Relaxed structures: Pnma IrSi(101) on R3c BiAlO3(11-20)

3 cells of IrSi(101) on 2 of BiAlO3(11-20), with [11-1] along [1-100]; the film is strained by +4.9% and −4.0% in the plane and +0.1% along its normal. The learned potential PET-MAD placed the film on the substrate, for up to three pairs of terminations. DFT then relaxed up to 6 Å on each side of the interface, with the rest of the substrate held and the rest of the film rigid, and the same atoms of each slab alone.

The interface (28 Al, 28 Bi, 36 Ir, 84 O and 36 Si atoms), relaxed in r2SCAN+rVV10:
212
Lattice="-5.315 7.5934 0 -5.4606 -7.5934 0 0 0 44.8" pbc="T T F"
O -6.335 -1.732 6.884
O -6.262 5.861 6.884
O -4.234 -5.381 7.039
O -4.161 2.212 7.039
Bi -5.444 0.047 7.785
Bi -0.056 0.047 7.785
O -7.594 0.384 7.755
O -2.206 0.384 7.755
Bi -5.263 -3.764 8.003
Bi -5.191 3.829 8.003
O -7.843 -3.609 8.098
Al -7.642 -1.761 8.124
Al -2.254 -1.761 8.124
Al -8.064 2.104 8.078
Al -2.676 2.104 8.078
O -7.77 3.985 8.098
O -6.283 -5.462 9.118
O -6.21 2.132 9.118
O -9.125 -1.405 9.164
O -3.737 -1.404 9.164
O -6.463 -1.41 9.482
O -1.075 -1.41 9.482
O -8.891 2.035 9.665
O -3.503 2.035 9.665
O -4.946 -3.52 10.431
O -4.873 4.073 10.431
Al -5.166 -5.492 10.668
Bi -8.061 -3.768 10.749
Al -5.097 -1.662 10.68
Bi -8.012 0.033 10.678
Bi -2.624 0.033 10.678
Al -5.094 2.102 10.668
Bi -7.988 3.825 10.749
Al -5.024 5.932 10.68
O -10.33 0.254 10.927
O -4.942 0.254 10.927
O -6.499 -5.219 11.947
O -8.922 -1.741 11.858
O -3.534 -1.741 11.858
O -6.426 2.374 11.947
O -3.814 -5.177 12.145
O -3.741 2.416 12.145
O -6.23 -1.729 12.184
O -6.157 5.865 12.184
O -7.623 0.262 13.159
O -2.235 0.262 13.159
Bi -5.361 -3.753 13.373
Al -7.789 -1.68 13.373
Al -2.401 -1.68 13.373
Bi -10.713 0.044 13.373
Bi -5.325 0.044 13.373
Al -7.752 2.116 13.373
Al -2.364 2.116 13.373
Bi -5.289 3.841 13.373
O -7.659 -3.535 13.586
O -7.587 4.058 13.586
O -6.266 -5.525 14.561
O -9.136 -1.425 14.646
O -3.748 -1.425 14.646
O -6.193 2.068 14.561
O -6.442 -1.425 14.775
O -1.055 -1.425 14.775
O -8.887 2.068 14.86
O -3.5 2.068 14.86
O -4.965 -3.535 15.834
O -4.893 4.058 15.834
Al -5.131 -5.477 16.048
Bi -8.055 -3.753 16.048
Al -5.095 -1.68 16.048
Bi -8.019 0.044 16.048
Bi -2.631 0.044 16.048
Al -5.058 2.116 16.048
Bi -7.983 3.841 16.048
Al -5.022 5.913 16.048
O -10.317 0.262 16.262
O -4.929 0.262 16.262
O -8.924 -1.729 17.237
O -3.536 -1.729 17.237
O -6.479 -5.222 17.321
O -6.406 2.372 17.321
O -3.785 -5.222 17.451
O -6.23 -1.729 17.535
O -3.712 2.372 17.451
O -6.157 5.865 17.535
O -7.623 0.262 18.51
O -2.235 0.262 18.51
Bi -5.361 -3.753 18.724
Al -7.789 -1.68 18.724
Al -2.401 -1.68 18.724
Bi -10.713 0.044 18.724
Bi -5.325 0.044 18.724
Al -7.752 2.116 18.724
Al -2.364 2.116 18.724
Bi -5.289 3.841 18.724
O -7.659 -3.535 18.938
O -7.586 4.058 18.938
O -6.239 -5.507 19.871
O -6.196 2.107 19.883
O -9.127 -1.497 19.977
O -3.74 -1.429 19.98
O -6.446 -1.456 20.102
O -1.079 -1.445 20.157
O -8.893 2.105 20.228
O -3.492 2.105 20.202
O -4.955 4.043 21.246
Bi -8.166 -3.657 21.293
Bi -2.749 0.122 21.325
Al -5.17 -5.547 21.403
O -4.98 -3.496 21.354
Al -5.145 -1.563 21.429
Bi -8.085 0.043 21.352
O -4.93 0.279 21.374
Bi -7.925 3.794 21.386
O -10.326 0.23 21.475
Al -5.11 2.087 21.481
Al -5.12 5.945 21.492
O -9.018 -1.722 22.522
O -6.55 2.17 22.535
O -6.544 -5.29 22.571
O -3.595 -1.586 22.59
O -3.899 -5.336 22.862
O -6.335 -1.667 22.871
O -3.708 2.202 22.858
O -6.169 5.894 23.121
Bi -5.351 -3.529 23.72
Al -7.883 -1.652 23.898
Al -7.7 2.053 23.874
Al -2.294 2.392 23.891
Al -2.558 -1.777 24.009
O -7.668 3.985 23.961
O -7.615 -3.436 24.148
O -8.01 0.234 24.055
Bi -5.477 4.126 24.436
Bi -10.394 0.156 24.482
O -2.221 -0.094 24.73
O -6.378 -5.399 25.082
O -9.19 -1.785 25.215
Bi -5.232 0.184 25.231
O -3.979 -2.063 25.258
O -6.583 2.16 25.391
Si -2.114 -0.123 26.453
Si -3.44 -2.869 26.606
Si -6.072 -5.23 26.706
Si -4.107 5.464 26.834
Si -6.751 2.872 26.95
Ir -6.489 5.247 27.025
Ir -10.566 0.143 27.318
Ir -3.911 1.207 27.307
Ir -3.777 -5.085 27.389
Si -8.118 0.318 27.36
Ir -7.873 -3.812 27.467
Ir -6.155 -0.945 27.55
Ir -3.955 -2.465 28.93
Ir -8.606 -1.421 28.98
Ir -6.666 1.473 28.955
Ir -4.946 3.861 28.958
Ir -6.001 -5.287 29.146
Si -6.421 -2.821 29.09
Si -4.633 -0.118 29.132
Ir -2.134 -0.053 29.109
Si -2.949 2.334 29.203
Si -6.853 5.208 29.549
Si -10.472 0.041 29.73
Si -8.739 2.726 29.703
Si -7.952 0.253 30.653
Si -6.184 2.879 30.748
Si -4.381 5.268 30.77
Si -6.727 -4.49 31.231
Si -4.884 -1.927 31.169
Si -3.041 0.543 31.218
Ir -2.814 -3.326 31.433
Ir -7.28 -2.153 31.372
Ir -5.48 0.432 31.363
Ir -3.722 2.898 31.414
Ir -4.626 -5.974 31.456
Ir -1.014 -0.934 31.499
Ir -5.413 -3.491 33.099
Ir -3.592 -0.96 33.099
Ir -8.055 0.293 33.145
Ir -1.772 1.571 33.099
Ir -6.235 2.824 33.145
Ir -4.415 5.355 33.145
Si -10.475 0.103 33.336
Si -8.655 2.635 33.336
Si -6.834 5.166 33.336
Si -7.354 -2.106 33.801
Si -5.533 0.425 33.801
Si -3.713 2.956 33.801
Si -6.702 -4.483 34.907
Si -4.881 -1.952 34.907
Si -3.061 0.579 34.907
Si -8.871 0.877 35.43
Si -7.051 3.408 35.43
Si -5.23 5.939 35.43
Ir -4.22 -4.33 35.468
Ir -2.4 -1.799 35.468
Ir -0.579 0.732 35.468
Ir -6.824 -0.569 35.554
Ir -5.004 1.962 35.554
Ir -3.184 4.493 35.554
Ir -9.395 -0.66 37.158
Ir -7.575 1.871 37.158
Ir -5.755 4.402 37.158
Ir -6.698 -4.486 37.283
Ir -4.878 -1.955 37.283
Ir -3.058 0.577 37.283
Si -7.401 -2.071 37.486
Si -5.581 0.46 37.486
Si -3.761 2.991 37.486
Si -4.206 -4.341 37.839
Si -2.386 -1.81 37.839
Si -0.566 0.721 37.839

The strained slab of Pnma IrSi(101) alone (36 Ir and 36 Si atoms), relaxed in r2SCAN+rVV10:
72
Lattice="-5.315 7.5934 0 -5.4606 -7.5934 0 0 0 25.6" pbc="T T F"
Si -5.923 -5.182 7.207
Si -4.101 -2.65 7.207
Si -2.282 -0.119 7.209
Si -8.042 0.145 7.602
Si -6.222 2.678 7.607
Si -4.4 5.208 7.601
Ir -10.545 0.014 7.795
Ir -8.725 2.545 7.796
Ir -6.904 5.079 7.796
Ir -7.85 -3.81 7.952
Ir -6.03 -1.279 7.952
Ir -4.21 1.253 7.954
Ir -8.6 -1.371 9.513
Ir -6.782 1.156 9.514
Ir -4.956 3.695 9.514
Ir -5.867 -5.221 9.597
Si -6.527 -2.837 9.649
Ir -4.045 -2.688 9.597
Si -4.707 -0.306 9.649
Ir -2.225 -0.156 9.598
Si -2.887 2.227 9.649
Si -10.536 0.003 10.173
Si -8.716 2.534 10.174
Si -6.895 5.066 10.174
Si -8.047 0.15 11.28
Si -6.225 2.681 11.277
Si -4.405 5.214 11.28
Si -6.739 -4.601 11.748
Si -4.918 -2.071 11.748
Si -3.099 0.462 11.748
Ir -7.344 -2.253 11.903
Ir -5.525 0.277 11.903
Ir -3.703 2.81 11.903
Ir -4.673 -6.066 11.985
Ir -2.852 -3.534 11.985
Ir -1.032 -1.003 11.986
Ir -5.451 -3.601 13.629
Ir -3.631 -1.069 13.629
Ir -1.811 1.462 13.629
Ir -8.094 0.184 13.675
Ir -6.273 2.715 13.675
Ir -4.453 5.246 13.675
Si -10.513 -0.006 13.866
Si -8.693 2.525 13.866
Si -6.873 5.057 13.866
Si -7.392 -2.215 14.331
Si -5.572 0.316 14.331
Si -3.752 2.847 14.331
Si -6.74 -4.592 15.438
Si -4.92 -2.061 15.438
Si -3.1 0.47 15.438
Ir -4.258 -4.44 15.998
Ir -2.438 -1.909 15.998
Ir -0.618 0.623 15.998
Si -8.909 0.768 15.96
Si -7.089 3.299 15.96
Si -5.269 5.83 15.96
Ir -6.863 -0.679 16.084
Ir -5.043 1.853 16.084
Ir -3.222 4.384 16.084
Ir -9.433 -0.769 17.688
Ir -7.613 1.762 17.688
Ir -5.793 4.293 17.688
Ir -6.737 -4.595 17.814
Ir -4.916 -2.064 17.814
Ir -3.096 0.467 17.814
Si -7.44 -2.18 18.017
Si -5.62 0.351 18.017
Si -3.799 2.882 18.017
Si -4.245 -4.45 18.369
Si -2.425 -1.919 18.369
Si -0.604 0.612 18.369

The interface (28 Al, 28 Bi, 36 Ir, 84 O and 36 Si atoms), relaxed in r2SCAN+rVV10:
212
Lattice="-5.315 7.5934 0 -5.4606 -7.5934 0 0 0 44.8" pbc="T T F"
O -6.673 -5.271 6.787
O -6.6 2.322 6.787
O -6.434 -1.811 6.951
O -6.361 5.783 6.951
Bi -5.611 -3.689 7.684
Bi -5.538 3.904 7.684
Bi -5.542 0.099 7.862
Bi -0.154 0.099 7.862
O -7.725 0.223 7.85
O -2.337 0.223 7.85
Al -7.655 2.039 8.25
Al -2.267 2.039 8.25
Al -7.723 -1.632 8.289
Al -2.335 -1.632 8.289
O -7.673 -3.523 8.395
O -7.6 4.07 8.395
O -6.283 -5.725 9.329
O -9.18 -1.404 9.307
O -3.792 -1.404 9.307
O -6.21 1.868 9.329
O -6.416 -1.289 9.514
O -1.028 -1.289 9.514
O -8.938 2.037 9.504
O -3.55 2.037 9.504
O -4.975 -3.533 10.516
O -4.903 4.061 10.516
Al -5.151 -5.466 10.725
Al -5.092 -1.663 10.73
Al -5.079 2.128 10.725
Al -5.02 5.93 10.73
Bi -8.124 -3.693 10.814
Bi -2.736 -3.693 10.814
Bi -8.056 0.138 10.818
Bi -2.668 0.137 10.818
O -10.279 0.266 11.062
O -4.892 0.266 11.062
O -8.917 -1.753 11.937
O -3.529 -1.753 11.937
O -6.46 -5.225 12.049
O -6.387 2.368 12.049
O -9.074 2.361 12.134
O -3.686 2.361 12.134
O -6.23 -1.729 12.244
O -6.157 5.865 12.244
O -7.623 0.262 13.219
O -2.235 0.262 13.219
Bi -5.361 -3.753 13.432
Al -7.789 -1.68 13.432
Al -2.401 -1.68 13.432
Bi -10.713 0.044 13.432
Bi -5.325 0.044 13.432
Al -7.752 2.116 13.432
Al -2.364 2.116 13.432
Bi -5.289 3.841 13.432
O -7.659 -3.535 13.646
O -7.587 4.058 13.646
O -6.266 -5.525 14.621
O -6.193 2.068 14.621
O -9.136 -1.425 14.706
O -3.748 -1.425 14.706
O -6.442 -1.425 14.835
O -1.055 -1.425 14.835
O -8.887 2.068 14.919
O -3.5 2.068 14.919
O -4.965 -3.535 15.894
O -4.893 4.058 15.894
Al -5.131 -5.477 16.108
Bi -8.055 -3.753 16.108
Al -5.095 -1.68 16.108
Bi -8.019 0.044 16.108
Bi -2.631 0.044 16.108
Al -5.058 2.116 16.108
Bi -7.983 3.841 16.108
Al -5.022 5.913 16.108
O -10.317 0.262 16.322
O -4.929 0.262 16.322
O -8.924 -1.729 17.297
O -3.536 -1.729 17.297
O -6.479 -5.222 17.381
O -6.406 2.372 17.381
O -3.785 -5.222 17.511
O -3.712 2.372 17.511
O -6.23 -1.729 17.595
O -6.157 5.865 17.595
O -7.623 0.262 18.57
O -2.235 0.262 18.57
Bi -5.361 -3.753 18.784
Al -7.789 -1.68 18.784
Al -2.401 -1.68 18.784
Bi -10.713 0.044 18.784
Bi -5.325 0.044 18.784
Al -7.752 2.116 18.784
Al -2.364 2.116 18.784
Bi -5.289 3.841 18.784
O -7.659 -3.535 18.998
O -7.586 4.058 18.998
O -6.252 -5.534 19.952
O -3.743 -1.464 20.025
O -6.198 2.094 19.984
O -9.089 -1.529 20.108
O -6.422 -1.444 20.183
O -1.04 -1.44 20.181
O -8.899 2.103 20.249
O -3.497 2.111 20.266
O -4.972 -3.524 21.34
O -4.914 4.07 21.304
Al -5.109 -5.537 21.434
Bi -2.683 -3.703 21.389
Bi -8.128 -3.597 21.39
Bi -2.682 0.141 21.416
Al -5.1 -1.583 21.465
Bi -8.077 0.096 21.546
Al -5.044 2.094 21.472
Al -5.047 5.979 21.497
O -10.266 0.24 21.568
O -4.872 0.276 21.551
O -3.556 -1.781 22.552
O -6.371 -5.25 22.716
O -8.969 -1.803 22.713
O -9.025 2.35 22.819
O -6.297 2.333 22.791
O -3.688 2.426 22.87
O -6.194 -1.733 23.017
O -6.137 5.793 22.992
Bi -5.361 -3.594 23.827
O -2.432 0.29 23.812
Al -2.391 -1.658 23.871
O -7.877 0.211 23.885
Al -2.242 2.142 23.901
Al -7.654 2.054 23.977
Bi -5.355 3.984 24.005
Al -7.732 -1.649 24.051
O -7.554 -3.527 24.225
O -7.525 4.046 24.226
Bi -4.807 0.314 24.975
Bi -10.441 0.306 25.074
O -3.374 -1.506 25.338
O -6.682 -5.655 25.407
O -6.603 1.908 25.463
O -7.871 -1.498 25.935
Si -4.465 -3.612 26.878
Si -2.818 -1.203 26.872
Si -6.463 -5.108 26.954
Si -6.809 1.65 27.101
Si -8.74 -0.808 27.198
Ir -5.736 6.405 27.342
Ir -6.518 -2.587 27.382
Ir -9.329 1.628 27.379
Si -5.118 4.187 27.498
Ir -4.825 0.169 27.621
Ir -7.565 3.997 27.628
Ir -3.202 2.844 27.752
Ir -9.07 -2.261 29.119
Ir -7.405 0.106 29.089
Ir -1.072 1.389 29.162
Ir -5.697 2.485 29.193
Ir -4.83 -3.792 29.275
Si -5.298 -1.4 29.319
Ir -2.785 -1.094 29.261
Si -7.214 -3.843 29.386
Si -3.54 1.183 29.371
Si -9.364 1.467 29.79
Si -5.676 6.584 29.78
Si -7.53 4.014 29.935
Si -5 4.153 30.823
Si -8.661 -0.838 30.933
Si -6.916 1.602 30.956
Si -5.587 -3.084 31.419
Si -3.724 -0.585 31.393
Si -1.933 1.956 31.388
Ir -5.331 -7.087 31.602
Ir -3.556 -4.611 31.62
Ir -8.013 -3.269 31.579
Ir -1.621 -1.997 31.611
Ir -6.174 -0.733 31.563
Ir -4.365 1.746 31.574
Ir -6.103 -4.632 33.276
Ir -4.283 -2.101 33.276
Ir -8.745 -0.847 33.321
Ir -2.462 0.431 33.276
Ir -6.925 1.684 33.321
Ir -5.105 4.215 33.321
Si -9.345 1.494 33.513
Si -7.525 4.025 33.513
Si -5.704 6.556 33.513
Si -8.044 -3.246 33.978
Si -6.224 -0.715 33.978
Si -4.403 1.816 33.978
Si -5.572 -3.092 35.084
Si -3.751 -0.561 35.084
Si -1.931 1.97 35.084
Ir -4.91 -5.471 35.645
Ir -3.09 -2.94 35.645
Ir -1.269 -0.408 35.645
Si -9.561 -0.264 35.607
Si -7.741 2.268 35.607
Si -5.92 4.799 35.607
Ir -7.514 -1.71 35.731
Ir -5.694 0.822 35.731
Ir -3.874 3.353 35.731
Ir -8.265 0.731 37.335
Ir -6.445 3.262 37.335
Ir -4.624 5.793 37.335
Ir -5.568 -3.095 37.46
Ir -3.748 -0.564 37.46
Ir -1.927 1.967 37.46
Si -8.091 -3.211 37.663
Si -6.271 -0.68 37.663
Si -4.451 1.851 37.663
Si -4.896 -5.481 38.016
Si -3.076 -2.95 38.016
Si -1.256 -0.419 38.016

The interface (28 Al, 28 Bi, 36 Ir, 84 O and 36 Si atoms), relaxed in r2SCAN+rVV10:
212
Lattice="-5.315 7.5934 0 -5.4606 -7.5934 0 0 0 44.8" pbc="T T F"
O -8.687 2.393 6.788
O -3.3 2.393 6.788
O -9.329 -1.748 6.968
O -3.941 -1.748 6.968
Bi -4.571 -3.703 7.577
O -7.458 0.109 7.643
O -2.07 0.109 7.643
Bi -4.498 3.89 7.577
Bi -10.605 0.002 8.026
Bi -5.217 0.002 8.026
Al -7.951 -1.551 8.223
Al -2.563 -1.551 8.223
Al -7.76 1.836 8.173
Al -2.372 1.836 8.173
O -8.017 -3.367 8.489
O -2.629 -3.367 8.489
O -6.321 -5.665 9.167
O -6.248 1.928 9.167
O -6.332 -1.427 9.291
O -6.259 6.167 9.291
O -9.15 -1.147 9.496
O -3.762 -1.147 9.496
O -8.953 1.906 9.541
O -3.565 1.906 9.541
O -4.905 -3.526 10.485
O -4.832 4.067 10.485
Al -5.205 -5.441 10.657
Al -5.121 -1.661 10.741
Al -5.133 2.152 10.657
Al -5.048 5.932 10.741
Bi -8.084 -3.668 10.79
Bi -2.697 -3.668 10.79
Bi -8.094 0.222 10.926
Bi -2.706 0.223 10.926
O -10.375 0.295 11.092
O -4.987 0.295 11.092
O -6.449 -5.196 12.033
O -8.934 -1.738 11.98
O -3.546 -1.738 11.98
O -6.376 2.397 12.033
O -9.049 2.326 12.133
O -3.662 2.326 12.133
O -6.23 -1.729 12.259
O -6.157 5.865 12.259
O -7.623 0.262 13.234
O -2.235 0.262 13.234
Bi -5.361 -3.753 13.448
Al -7.789 -1.68 13.448
Al -2.401 -1.68 13.448
Bi -10.713 0.044 13.448
Bi -5.325 0.044 13.448
Al -7.752 2.116 13.448
Al -2.364 2.116 13.448
Bi -5.289 3.841 13.448
O -7.659 -3.535 13.662
O -7.587 4.058 13.662
O -6.266 -5.525 14.637
O -6.193 2.068 14.637
O -9.136 -1.425 14.721
O -3.748 -1.425 14.721
O -6.442 -1.425 14.851
O -1.055 -1.425 14.851
O -8.887 2.068 14.935
O -3.5 2.068 14.935
O -4.965 -3.535 15.91
O -4.893 4.058 15.91
Al -5.131 -5.477 16.124
Bi -8.055 -3.753 16.124
Al -5.095 -1.68 16.124
Bi -8.019 0.044 16.124
Bi -2.631 0.044 16.124
Al -5.058 2.116 16.124
Bi -7.983 3.841 16.124
Al -5.022 5.913 16.124
O -10.317 0.262 16.338
O -4.929 0.262 16.338
O -8.924 -1.729 17.312
O -3.536 -1.729 17.312
O -6.479 -5.222 17.397
O -6.406 2.372 17.397
O -3.785 -5.222 17.526
O -3.712 2.372 17.526
O -6.23 -1.729 17.611
O -6.157 5.865 17.611
O -7.623 0.262 18.585
O -2.235 0.262 18.585
Bi -5.361 -3.753 18.799
Al -7.789 -1.68 18.799
Al -2.401 -1.68 18.799
Bi -10.713 0.044 18.799
Bi -5.325 0.044 18.799
Al -7.752 2.116 18.799
Al -2.364 2.116 18.799
Bi -5.289 3.841 18.799
O -7.659 -3.535 19.013
O -7.586 4.058 19.013
O -3.781 -1.459 19.998
O -9.163 -1.393 20.026
O -6.241 2.097 20.021
O -6.301 -5.527 20.065
O -6.481 -1.441 20.234
O -1.059 -1.44 20.249
O -3.546 2.098 20.214
O -8.929 2.065 20.263
O -4.876 4.054 21.234
O -4.978 -3.517 21.291
Bi -8.102 -3.727 21.423
Bi -2.69 -3.687 21.406
Bi -7.986 0.078 21.414
Bi -2.709 0.158 21.4
Al -5.106 -5.473 21.508
Al -5.117 -1.598 21.521
Al -5.072 2.105 21.522
Al -5.007 5.907 21.483
O -4.907 0.268 21.553
O -10.278 0.243 21.752
O -8.887 -1.817 22.515
O -3.48 -1.746 22.501
O -3.587 2.312 22.779
O -9.044 2.394 22.843
O -6.28 2.322 22.858
O -6.227 -5.332 23.02
O -6.205 -1.634 23.092
O -5.984 5.791 23.165
O -8.03 0.221 23.832
O -2.147 0.205 23.782
Al -2.417 -1.626 23.923
Al -7.675 2.081 23.921
Al -7.84 -1.699 23.962
Al -2.296 2.1 23.982
Bi -5.33 -3.488 24.091
O -7.555 -3.533 24.228
Bi -10.404 0.192 24.159
O -7.553 4.101 24.244
Bi -5.395 4.038 24.449
O -3.68 -1.482 25.207
Bi -5.055 0.514 25.188
O -9.166 -1.62 25.279
O -7.039 1.852 25.572
O -2.306 1.806 25.771
Si -3.576 -1.699 26.847
Si -1.487 0.848 26.812
Si -5.295 -4.136 26.861
Si -9.208 -1.354 26.959
Si -7.474 1.231 27.078
Ir -9.913 1.032 27.312
Si -5.783 3.79 27.449
Ir -6.314 6.166 27.352
Ir -3.972 2.283 27.542
Ir -2.954 -3.91 27.579
Ir -7.243 -2.726 27.604
Ir -5.515 -0.32 27.598
Ir -8.1 -0.326 29.125
Ir -6.376 2.094 29.129
Ir -4.307 4.875 29.053
Ir -5.427 -4.338 29.229
Ir -1.813 0.899 29.168
Si -2.425 3.261 29.214
Ir -3.491 -1.537 29.257
Si -4.259 0.755 29.316
Si -5.959 -1.897 29.352
Si -10.024 1.002 29.754
Si -6.344 6.118 29.76
Si -2.93 -4.031 29.888
Si -5.661 3.719 30.788
Si -9.339 -1.311 30.903
Si -7.588 1.164 30.909
Si -6.241 -3.591 31.353
Si -4.404 -1.029 31.378
Si -2.631 1.537 31.359
Ir -6.837 -1.232 31.529
Ir -5.064 1.298 31.534
Ir -3.195 3.901 31.516
Ir -4.226 -5.073 31.634
Ir -2.301 -2.467 31.579
Ir -0.547 0.052 31.575
Ir -6.774 -5.094 33.241
Ir -4.954 -2.563 33.241
Ir -3.134 -0.031 33.241
Ir -9.416 -1.309 33.287
Ir -7.596 1.222 33.287
Ir -5.776 3.753 33.287
Si -10.016 1.032 33.478
Si -8.196 3.563 33.478
Si -6.376 6.095 33.478
Si -6.895 -1.177 33.943
Si -5.075 1.354 33.943
Si -3.254 3.885 33.943
Si -6.243 -3.554 35.05
Si -4.423 -1.023 35.05
Si -2.603 1.508 35.05
Ir -5.581 -5.933 35.611
Ir -3.761 -3.402 35.611
Ir -1.941 -0.871 35.611
Si -10.232 -0.726 35.573
Si -8.412 1.806 35.573
Si -6.592 4.337 35.573
Ir -8.186 -2.172 35.697
Ir -6.365 0.359 35.697
Ir -4.545 2.891 35.697
Ir -8.936 0.269 37.301
Ir -7.116 2.8 37.301
Ir -5.296 5.331 37.301
Ir -6.239 -3.557 37.426
Ir -4.419 -1.026 37.426
Ir -2.599 1.505 37.426
Si -6.942 -1.142 37.629
Si -5.122 1.389 37.629
Si -3.302 3.92 37.629
Si -5.568 -5.944 37.982
Si -3.747 -3.412 37.982
Si -1.927 -0.881 37.982
